Relaxed crystal structures

MnAl3 (I4/mmm), relaxed in r2SCAN+rVV10:
{"group": "I4/mmm", "cell": {"a": 3.818, "c": 7.83}, "sites": [["Mn", "2a", 0, 0, 0], ["Al", "2b", 0, 0, 0.5], ["Al", "4d", 0, 0.5, 0.25]]}

MnAl3 (P63/mmc), relaxed in r2SCAN+rVV10:
{"group": "P6_3/mmc", "cell": {"a": 7.493, "c": 7.547}, "sites": [["Mn", "6h", 0.114, 0.228, 0.25], ["Al", "6h", 0.4561, 0.9122, 0.25], ["Al", "12k", 0.2034, 0.4068, 0.9359]]}

TcAl3 (Immm), relaxed in r2SCAN+rVV10:
{"group": "Immm", "cell": {"a": 3.637, "b": 3.946, "c": 8.029}, "sites": [["Tc", "2a", 0, 0, 0], ["Al", "2c", 0.5, 0.5, 0], ["Al", "4j", 0.5, 0, 0.2484]]}

MnAl3 (I4/mmm), relaxed in revTPSS:
{"group": "I4/mmm", "cell": {"a": 3.756, "c": 7.841}, "sites": [["Mn", "2a", 0, 0, 0], ["Al", "2b", 0, 0, 0.5], ["Al", "4d", 0, 0.5, 0.25]]}

Fe7Al3 (C2/m), relaxed in r2SCAN+rVV10:
{"group": "C2/m", "cell": {"a": 13.1, "b": 3.784, "c": 5.102, "beta": 105.16}, "sites": [["Fe", "2a", 0, 0, 0], ["Fe", "4i", 0.1968, 0, 0.6136], ["Fe", "4i", 0.4022, 0, 0.1781], ["Fe", "4i", 0.3973, 0, 0.6807], ["Al", "2c", 0, 0, 0.5], ["Al", "4i", 0.2004, 0, 0.1228]]}

Fe7Al3 (R-3m), relaxed in r2SCAN+rVV10:
{"group": "R-3m", "cell": {"a": 4.088, "c": 25.101}, "sites": [["Al", "3a", 0, 0, 0], ["Al", "6c", 0, 0, 0.2024], ["Fe", "6c", 0, 0, 0.1006], ["Fe", "6c", 0, 0, 0.301], ["Fe", "6c", 0, 0, 0.4001], ["Fe", "3b", 0, 0, 0.5]]}

Fe6Ga (R-3m), relaxed in r2SCAN+rVV10:
{"group": "R-3m", "cell": {"a": 4.059, "c": 17.353}, "sites": [["Fe", "6c", 0, 0, 0.1444], ["Fe", "6c", 0, 0, 0.2829], ["Fe", "6c", 0, 0, 0.4275], ["Ga", "3a", 0, 0, 0]]}
